Relaxed structures: R-3c Ga2O3(0001) on F-43m InP(111)A

3 cells of Ga2O3(0001) on 4 of InP(111)A, with [1-100] along [10-1]; the film is strained by −3.6% and −3.6% in the plane and +2.9% along its normal. The learned potential PET-MAD placed the film on the substrate, for up to three pairs of terminations. DFT then relaxed up to 6 Å on each side of the interface, with the rest of the substrate held and the rest of the film rigid, and the same atoms of each slab alone.

The interface (48 Ga, 28 In, 72 O and 28 P atoms), relaxed in r2SCAN+rVV10:
176
Lattice="8.3241 0 0 4.162 7.2089 0 0 0 56" pbc="T T F"
P 4.209 2.432 7.303
P 8.28 2.431 7.3
P 6.242 5.951 7.299
In 0.385 0.223 8.401
In 3.786 0.215 8.393
In 2.081 3.165 8.399
In 6.245 3.604 8.376
P 6.245 3.603 10.937
P 10.407 3.626 10.91
P 8.344 7.197 10.909
P 12.468 7.197 10.911
In 2.082 1.201 11.776
In 6.243 1.217 11.761
In 4.178 4.798 11.76
In 8.311 4.798 11.76
P 2.081 1.202 14.316
P 6.243 1.202 14.316
P 4.162 4.806 14.316
P 8.324 4.806 14.316
In 4.162 2.403 15.166
In 8.324 2.403 15.166
In 6.243 6.007 15.166
In 10.405 6.007 15.166
P 4.162 2.403 17.715
P 8.324 2.403 17.715
P 6.243 6.007 17.715
P 10.405 6.007 17.715
In 0 0 18.564
In 4.162 0 18.564
In 2.081 3.604 18.564
In 6.243 3.604 18.564
P 0 0 21.113
P 4.162 0 21.113
P 2.081 3.604 21.113
P 6.243 3.604 21.113
In 2.081 1.202 21.962
In 6.243 1.202 21.962
In 4.162 4.806 21.962
In 8.324 4.806 21.962
P 2.081 1.202 24.511
P 6.243 1.202 24.511
P 4.162 4.806 24.511
P 8.324 4.806 24.511
In 4.161 2.402 25.322
In 8.308 2.405 25.371
In 6.252 6.019 25.374
In 10.409 5.992 25.373
P 4.171 2.397 27.84
P 8.146 2.442 27.929
P 10.476 5.833 27.931
P 6.365 6.157 27.932
In 8.324 0.008 28.656
In 4.39 0.052 28.808
In 2.028 3.381 28.799
In 6.085 3.773 28.802
P 0.007 0.005 31.335
Ga 5.049 0.208 31.331
Ga 1.83 2.748 31.328
Ga 5.634 4.261 31.329
O 8.417 1.457 31.96
O 5.383 6.412 31.958
O 11.191 6.561 31.959
O 2.842 1.606 32.381
O 5.526 1.658 32.381
O 4.139 3.956 32.381
O 7.041 3.934 32.456
O 9.735 4.131 32.455
O 8.217 6.364 32.455
Ga 7.083 2.242 33.174
Ga 11.178 5.012 33.173
Ga 6.731 7.173 33.172
Ga 4.169 2.406 33.549
Ga 8.331 4.81 33.519
O 1.499 0.788 34.64
O 6.905 0.903 34.641
O 8.204 3.118 34.636
O 4.102 5.528 34.64
O 9.859 5.546 34.636
O 6.929 5.765 34.636
O 4.008 0.814 34.706
O 5.628 3.064 34.706
O 2.87 3.341 34.707
Ga 0.007 0.003 35.255
Ga 9.759 2.503 35.444
Ga 5.62 4.725 35.444
Ga 9.613 7.199 35.445
Ga 2.852 0.049 36.029
Ga 6.868 2.444 36.029
Ga 2.786 4.725 36.029
O 8.397 1.585 36.827
O 5.505 6.363 36.827
O 11.089 6.479 36.827
O 5.572 1.444 37.011
O 2.634 1.673 37.01
O 9.699 3.854 36.984
O 4.301 4.102 37.01
O 6.819 4.102 36.984
O 8.474 6.471 36.984
Ga 0.006 0.003 37.851
Ga 4.168 2.406 37.851
Ga 8.331 4.809 37.851
Ga 5.556 0.003 38.384
Ga 1.394 2.406 38.384
Ga 5.556 4.809 38.384
O 1.275 0.737 39.268
O 7.06 0.736 39.268
O 4.169 0.939 39.268
O 2.898 3.139 39.268
O 5.437 3.14 39.268
O 8.331 3.342 39.268
O 7.06 5.542 39.268
O 9.599 5.543 39.268
O 4.169 5.745 39.268
Ga 2.78 0.004 40.151
Ga 6.942 2.407 40.151
Ga 2.78 4.81 40.151
Ga 0.006 0.004 40.686
Ga 4.168 2.406 40.686
Ga 8.33 4.809 40.686
O 2.78 1.47 41.568
O 5.673 1.673 41.568
O 8.213 1.674 41.569
O 6.942 3.873 41.568
O 4.051 4.077 41.569
O 9.835 4.076 41.568
O 11.104 6.276 41.568
O 5.673 6.479 41.568
O 8.213 6.48 41.569
Ga 5.556 0.003 42.453
Ga 1.394 2.406 42.453
Ga 5.556 4.809 42.453
Ga 2.781 0.003 42.986
Ga 6.944 2.406 42.986
Ga 2.781 4.809 42.986
O 4.286 0.736 43.869
O 6.825 0.737 43.87
O 1.394 0.939 43.87
O 2.663 3.14 43.87
O 8.448 3.139 43.869
O 5.556 3.342 43.87
O 4.286 5.542 43.869
O 6.825 5.543 43.87
O 9.719 5.745 43.87
Ga 0.005 0.004 44.754
Ga 4.167 2.407 44.754
Ga 8.329 4.81 44.754
Ga 5.555 0.003 45.281
Ga 1.393 2.406 45.281
Ga 5.555 4.809 45.281
O 8.318 1.495 46.173
O 2.882 1.65 46.174
O 5.466 1.67 46.175
O 4.156 3.898 46.173
O 7.044 4.053 46.174
O 9.628 4.073 46.175
O 8.318 6.301 46.173
O 5.466 6.476 46.175
O 11.206 6.456 46.174
Ga 2.781 0.003 47.207
Ga 6.943 2.406 47.207
Ga 2.781 4.809 47.207
Ga 0.006 0.002 47.522
Ga 4.168 2.405 47.522
Ga 8.33 4.808 47.522
O 1.453 0.669 48.491
O 4.023 0.818 48.492
O 7.03 0.922 48.493
O 5.615 3.072 48.491
O 8.185 3.221 48.492
O 2.868 3.325 48.493
O 9.777 5.475 48.491
O 4.023 5.624 48.492
O 7.03 5.728 48.493
Ga 5.556 0.003 48.714
Ga 1.394 2.406 48.714
Ga 5.556 4.809 48.714

The strained slab of R-3c Ga2O3(0001) alone (48 Ga and 72 O atoms), relaxed in r2SCAN+rVV10:
120
Lattice="8.3241 0 0 4.162 7.2089 0 0 0 30.24" pbc="T T F"
Ga 1.391 2.402 6.86
Ga 5.553 4.805 6.86
Ga 9.715 7.208 6.86
O 8.239 1.482 7.051
O 2.925 1.584 7.052
O 5.495 1.737 7.051
O 4.077 3.886 7.051
O 7.087 3.987 7.052
O 9.657 4.14 7.051
O 8.239 6.288 7.051
O 11.249 6.39 7.052
O 5.495 6.543 7.051
Ga 6.941 2.402 8.024
Ga 2.779 4.805 8.024
Ga 6.941 7.208 8.024
Ga 4.166 2.402 8.337
Ga 8.328 4.805 8.337
Ga 4.166 7.208 8.337
O 1.479 0.738 9.366
O 4.067 0.755 9.366
O 6.951 0.908 9.366
O 5.641 3.141 9.366
O 8.229 3.158 9.366
O 2.789 3.311 9.366
O 9.803 5.544 9.366
O 4.067 5.561 9.366
O 6.951 5.714 9.366
Ga 1.391 2.402 10.271
Ga 5.553 4.805 10.271
Ga 9.715 7.208 10.271
Ga 6.94 2.402 10.786
Ga 2.779 4.805 10.786
Ga 6.941 7.208 10.786
O 5.558 1.468 11.672
O 2.661 1.664 11.672
O 8.441 1.673 11.672
O 9.72 3.871 11.672
O 4.279 4.076 11.672
O 6.823 4.067 11.672
O 5.558 6.274 11.672
O 8.442 6.479 11.672
O 10.985 6.47 11.672
Ga 0.004 0 12.551
Ga 4.166 2.403 12.551
Ga 8.328 4.806 12.551
Ga 5.554 0 13.084
Ga 1.392 2.403 13.084
Ga 5.554 4.806 13.084
O 1.273 0.734 13.968
O 7.058 0.733 13.967
O 4.167 0.936 13.968
O 2.896 3.136 13.967
O 5.435 3.137 13.968
O 8.329 3.339 13.968
O 7.058 5.539 13.967
O 9.597 5.54 13.968
O 4.167 5.742 13.968
Ga 2.778 0 14.85
Ga 6.94 2.403 14.85
Ga 2.778 4.806 14.85
Ga 0.003 0 15.386
Ga 4.165 2.403 15.386
Ga 8.327 4.806 15.386
O 2.778 1.467 16.267
O 5.67 1.67 16.268
O 8.21 1.67 16.269
O 6.94 3.87 16.267
O 4.048 4.073 16.269
O 9.832 4.072 16.268
O 11.102 6.273 16.267
O 5.67 6.476 16.268
O 8.21 6.476 16.269
Ga 5.553 0 17.152
Ga 1.391 2.403 17.152
Ga 5.553 4.806 17.152
Ga 2.779 0 17.685
Ga 6.941 2.403 17.685
Ga 2.779 4.806 17.685
O 4.283 0.733 18.569
O 6.822 0.734 18.569
O 1.392 0.936 18.569
O 2.66 3.137 18.569
O 8.445 3.136 18.569
O 5.554 3.339 18.569
O 4.283 5.539 18.569
O 6.822 5.54 18.569
O 9.716 5.742 18.569
Ga 0.003 0 19.453
Ga 4.165 2.403 19.453
Ga 8.327 4.806 19.453
Ga 5.552 0 19.981
Ga 1.39 2.403 19.981
Ga 5.552 4.806 19.981
O 8.315 1.492 20.873
O 2.879 1.646 20.873
O 5.464 1.667 20.875
O 4.153 3.894 20.873
O 7.042 4.049 20.873
O 9.626 4.07 20.875
O 8.316 6.297 20.873
O 5.464 6.473 20.875
O 11.203 6.452 20.873
Ga 2.779 -0.001 21.906
Ga 6.941 2.402 21.906
Ga 2.779 4.805 21.906
Ga 4.166 2.401 22.222
Ga 8.328 4.804 22.222
Ga 4.166 7.207 22.222
O 1.451 0.666 23.191
O 4.02 0.814 23.192
O 7.027 0.919 23.192
O 5.613 3.069 23.191
O 8.182 3.217 23.192
O 2.865 3.322 23.192
O 9.775 5.472 23.191
O 4.02 5.62 23.192
O 7.027 5.725 23.192
Ga 1.392 2.402 23.414
Ga 5.554 4.805 23.414
Ga 9.716 7.208 23.414
